Relaxed structures from a DFT study of Ru on Al's site paired with one Al vacancy in RuAl (Pm-3m)

They can include metastable forms and reference structures, such as a clean host or a free molecule. Learned potentials proposed many of the starting structures, and made any amorphous part.

A periodic cell (Al52Ru55), relaxed in r2SCAN:
107
Lattice="8.9491 8.9491 0 8.9491 0 8.9491 8.9491 -8.9491 0" pbc="T T T"
Ru 8.968 -8.938 0.01
Ru 8.976 -5.966 0.001
Ru 5.948 -2.951 0.003
Ru 8.943 -2.981 -0.001
Ru 5.949 0.011 0.01
Ru 8.94 0.003 0.001
Ru 11.933 0.006 0.005
Ru 14.926 0.003 0.001
Ru 5.94 2.983 0.001
Ru 11.933 2.987 0.004
Ru 5.974 5.969 -0.001
Ru 8.969 5.998 0.003
Ru 11.933 5.958 0.002
Ru 10.634 -7.576 1.371
Ru 4.283 1.373 1.371
Al 7.465 -4.477 1.487
Al 10.431 -4.448 1.492
Al 13.435 -4.448 1.492
Al 4.465 -1.474 1.487
Al 7.461 -1.492 1.501
Al 10.444 -1.488 1.493
Al 13.422 -1.488 1.493
Al 16.406 -1.492 1.502
Al 7.457 1.492 1.49
Al 10.439 1.496 1.494
Al 13.427 1.496 1.494
Al 16.409 1.492 1.49
Al 7.453 4.472 1.487
Al 10.433 4.476 1.505
Al 13.434 4.476 1.505
Al 10.452 7.475 1.487
Ru 9.029 -6.028 2.919
Ru 5.888 2.921 2.919
Ru 11.933 -5.98 2.968
Ru 5.976 -2.977 2.985
Ru 8.948 -2.992 2.983
Ru 11.933 -2.999 2.983
Ru 14.919 -2.992 2.983
Ru 17.891 -2.977 2.985
Ru 5.941 0.002 2.981
Ru 8.942 0 2.984
Ru 11.933 0.005 2.986
Ru 14.924 0 2.984
Ru 17.926 0.002 2.981
Ru 20.882 -0.027 3.047
Ru 8.928 2.988 2.986
Ru 11.933 2.987 2.986
Ru 14.938 2.988 2.986
Ru 11.933 6.013 2.971
Al 13.435 -7.456 4.499
Al 10.432 -4.469 4.479
Al 13.435 -4.469 4.479
Al 16.394 -4.488 4.459
Al 7.477 -1.486 4.484
Al 10.436 -1.494 4.469
Al 13.43 -1.494 4.469
Al 16.389 -1.486 4.483
Al 19.353 -1.523 4.512
Al 7.453 1.488 4.471
Al 10.433 1.507 4.475
Al 13.434 1.507 4.475
Al 16.414 1.489 4.471
Al 19.38 1.493 4.499
Al 10.451 4.471 4.469
Al 13.415 4.471 4.469
Al 16.422 4.461 4.459
Al 13.462 7.426 4.512
Ru 11.933 -5.964 5.949
Ru 14.919 -5.964 5.956
Ru 17.891 -5.963 5.971
Ru 8.952 -2.985 5.963
Ru 11.933 -2.973 5.974
Ru 14.914 -2.985 5.963
Ru 17.879 -2.991 5.957
Ru 5.974 0.001 5.967
Ru 8.969 0.004 5.996
Ru 11.933 0.004 5.956
Ru 14.898 0.004 5.996
Ru 17.892 0.001 5.967
Ru 20.882 -0.002 5.956
Ru 11.933 2.973 6.012
Ru 14.925 2.986 5.971
Ru 17.897 2.985 5.956
Ru 11.933 5.967 5.965
Ru 14.937 5.958 5.957
Al 19.353 -4.436 7.424
Al 16.419 -1.503 7.444
Al 13.462 4.514 7.424
Al 16.396 7.446 7.444
Al 16.406 -7.446 7.455
Al 13.43 -4.478 7.453
Al 16.389 -4.464 7.462
Al 10.451 -1.496 7.451
Al 13.415 -1.496 7.451
Al 19.39 -1.487 7.46
Al 22.374 -1.487 7.461
Al 10.452 1.488 7.473
Al 13.414 1.488 7.473
Al 16.41 1.503 7.455
Al 19.393 1.494 7.46
Al 22.371 1.494 7.46
Al 16.426 4.485 7.462
Al 19.385 4.471 7.453
Ru 14.924 -5.963 8.947
Ru 20.882 -5.901 8.92
Ru 20.882 -2.991 8.946
Ru 17.891 2.986 8.947

A periodic cell (Al52Ru55), relaxed in r2SCAN:
107
Lattice="8.9491 8.9491 0 8.9491 0 8.9491 8.9491 -8.9491 0" pbc="T T T"
Ru 5.927 0.007 0.013
Ru 2.99 2.944 0.013
Ru 8.961 5.979 0.007
Ru 9.016 -6.017 0.06
Ru 5.915 -2.916 0.06
Ru 5.909 2.926 0.054
Al 7.462 -4.47 1.494
Al 10.439 -4.447 1.487
Al 13.433 -4.449 1.484
Al 7.485 -1.493 1.486
Al 10.445 -1.487 1.486
Al 13.423 -1.489 1.485
Al 16.404 -1.497 1.48
Al 7.483 1.501 1.484
Al 10.443 1.491 1.485
Al 13.427 1.496 1.484
Al 16.399 1.492 1.481
Al 7.455 4.472 1.496
Al 10.435 4.473 1.48
Al 13.423 4.467 1.481
Ru 10.595 -7.585 1.601
Ru 4.346 -1.337 1.6
Ru 4.336 1.353 1.575
Al 10.451 7.468 1.573
Ru 8.994 -5.991 2.962
Ru 11.943 -5.945 2.978
Ru 8.946 -2.986 2.986
Ru 11.935 -2.99 2.986
Ru 14.918 -2.988 2.983
Ru 17.919 -2.962 2.989
Ru 5.94 -2.938 2.962
Ru 5.987 0.011 2.978
Ru 8.941 0.003 2.986
Ru 11.934 0.002 2.992
Ru 14.917 0.001 2.981
Ru 17.886 0.012 2.982
Ru 5.924 2.942 2.958
Ru 8.944 2.986 2.983
Ru 11.933 2.985 2.981
Ru 14.927 2.995 2.982
Ru 11.944 5.954 2.982
Al 13.414 -7.467 4.468
Al 10.427 -4.452 4.487
Al 13.453 -4.452 4.492
Al 16.412 -4.469 4.454
Al 7.479 -1.505 4.487
Al 10.448 -1.484 4.484
Al 13.422 -1.482 4.488
Al 16.385 -1.508 4.487
Al 19.387 -1.494 4.483
Al 7.48 1.521 4.492
Al 10.449 1.49 4.488
Al 13.419 1.487 4.488
Al 16.397 1.502 4.474
Al 19.408 1.474 4.458
Al 10.424 4.454 4.487
Al 13.433 4.465 4.474
Al 16.403 4.471 4.459
Al 13.406 7.476 4.457
Ru 11.934 -5.986 5.92
Ru 5.946 0.002 5.92
Ru 17.918 0.003 5.932
Ru 17.902 2.981 5.946
Ru 17.868 5.936 5.949
Ru 11.935 5.987 5.932
Ru 14.913 5.97 5.946
Ru 14.916 -5.965 5.959
Ru 17.873 -5.938 5.968
Ru 11.933 -2.996 5.973
Ru 14.943 -3.008 5.968
Ru 17.896 -2.985 5.967
Ru 8.936 0.001 5.973
Ru 14.933 0.003 5.981
Ru 20.882 0 5.985
Ru 11.935 3.001 5.981
Ru 14.938 3.007 5.957
Ru 11.93 -0.001 6.101
Al 19.384 -4.46 7.449
Al 10.348 -1.584 7.368
Al 13.504 -1.562 7.379
Al 16.421 -1.497 7.449
Al 16.419 1.506 7.446
Al 10.37 1.573 7.379
Al 13.496 1.564 7.38
Al 13.438 4.488 7.446
Al 19.385 4.459 7.446
Al 16.391 7.454 7.446
Al 16.404 -7.457 7.46
Al 13.423 -4.477 7.46
Al 16.405 -4.476 7.478
Al 19.382 -1.499 7.465
Al 22.384 -1.498 7.465
Al 19.383 1.503 7.465
Al 22.387 1.506 7.465
Al 16.404 4.473 7.47
Al 11.908 -0.023 8.827
Ru 14.936 -5.945 8.945
Ru 17.886 -2.995 8.944
Ru 20.881 -3.004 8.941
Ru 11.93 -2.91 8.947
Ru 9.022 -0.001 8.947
Ru 17.877 0 8.941
Ru 20.883 0.002 8.946
Ru 23.883 -0.001 8.943
Ru 17.884 2.991 8.943
Ru 20.88 3.002 8.943
Ru 14.922 5.953 8.943

A periodic cell (Al52Ru55), relaxed in r2SCAN:
107
Lattice="8.9491 8.9491 0 8.9491 0 8.9491 8.9491 -8.9491 0" pbc="T T T"
Ru 8.958 -5.971 0.004
Ru 0.01 0.006 0.005
Ru 3.047 0.018 0.018
Ru 5.886 0.047 0.046
Ru 8.941 0 0
Ru 5.886 2.937 0.045
Ru 3.047 2.966 0.017
Ru 8.941 2.983 -0.001
Ru 10.586 -7.454 1.489
Al 7.455 -4.475 1.491
Al 10.443 -4.476 1.491
Al 13.427 -4.429 1.491
Al 4.478 -1.537 1.491
Al 7.446 -1.483 1.491
Al 10.44 -1.493 1.491
Al 13.421 -1.488 1.491
Al 16.405 -1.491 1.491
Al 7.469 1.492 1.491
Al 10.444 1.492 1.491
Al 13.426 1.492 1.491
Al 16.406 1.492 1.491
Al 7.446 4.467 1.491
Al 10.44 4.477 1.491
Al 13.421 4.471 1.491
Al 10.443 7.46 1.491
Ru 5.886 0.047 2.936
Ru 5.886 2.937 2.936
Ru 8.958 -5.971 2.977
Ru 11.996 -5.984 2.965
Ru 5.971 -2.982 2.984
Ru 8.946 -2.99 2.985
Ru 11.929 -2.995 2.989
Ru 14.92 -2.983 2.984
Ru 17.895 -2.976 2.985
Ru 3.047 0.019 2.963
Ru 8.941 0.001 2.982
Ru 11.928 -0.004 2.986
Ru 14.924 -0.003 2.986
Ru 17.908 0.006 2.976
Ru 8.941 2.983 2.982
Ru 11.928 2.987 2.986
Ru 14.924 2.987 2.986
Ru 11.929 5.978 2.989
Al 16.389 -4.501 4.447
Al 7.44 -1.465 4.447
Al 13.427 -7.458 4.52
Al 10.45 -4.485 4.464
Al 13.447 -4.449 4.499
Al 10.435 -1.492 4.474
Al 13.422 -1.489 4.472
Al 16.403 -1.497 4.48
Al 19.399 -1.481 4.463
Al 7.446 1.492 4.466
Al 10.44 1.492 4.476
Al 13.421 1.492 4.471
Al 16.405 1.491 4.473
Al 19.392 1.491 4.472
Al 10.435 4.475 4.474
Al 13.422 4.473 4.472
Al 16.403 4.481 4.48
Al 13.447 7.433 4.499
Ru 11.929 -5.959 5.953
Ru 14.92 -5.964 5.965
Ru 17.895 -5.963 5.972
Ru 11.924 -2.983 5.965
Ru 14.932 -2.983 5.965
Ru 17.894 -2.982 5.965
Ru 20.873 -2.983 5.965
Ru 5.971 -0.002 5.965
Ru 8.946 -0.002 5.972
Ru 11.929 -0.006 5.978
Ru 14.92 -0.002 5.966
Ru 17.895 -0.002 5.959
Ru 20.878 -0.006 5.953
Ru 11.929 2.99 5.978
Ru 14.92 2.985 5.966
Ru 17.895 2.986 5.958
Ru 14.932 5.967 5.965
Ru 17.894 5.966 5.965
Al 13.447 -1.516 7.432
Al 13.427 1.491 7.412
Al 13.448 4.5 7.432
Al 16.405 -7.457 7.457
Al 13.422 -4.476 7.459
Al 16.403 -4.468 7.45
Al 19.399 -4.484 7.467
Al 10.45 -1.481 7.468
Al 16.389 -1.465 7.483
Al 19.384 -1.492 7.457
Al 22.371 -1.489 7.459
Al 10.443 1.491 7.458
Al 16.395 1.492 7.465
Al 19.389 1.492 7.455
Al 22.37 1.492 7.46
Al 16.389 4.449 7.483
Al 19.384 4.475 7.457
Al 16.403 7.452 7.451
Ru 14.924 -5.962 8.945
Ru 11.929 -2.971 8.942
Ru 14.92 -2.982 8.946
Ru 17.895 -2.99 8.946
Ru 20.878 -2.995 8.942
Ru 20.878 -0.004 8.944
Ru 23.873 -0.003 8.945
Ru 20.878 2.987 8.944
Ru 14.92 5.966 8.947
Ru 17.895 5.973 8.946
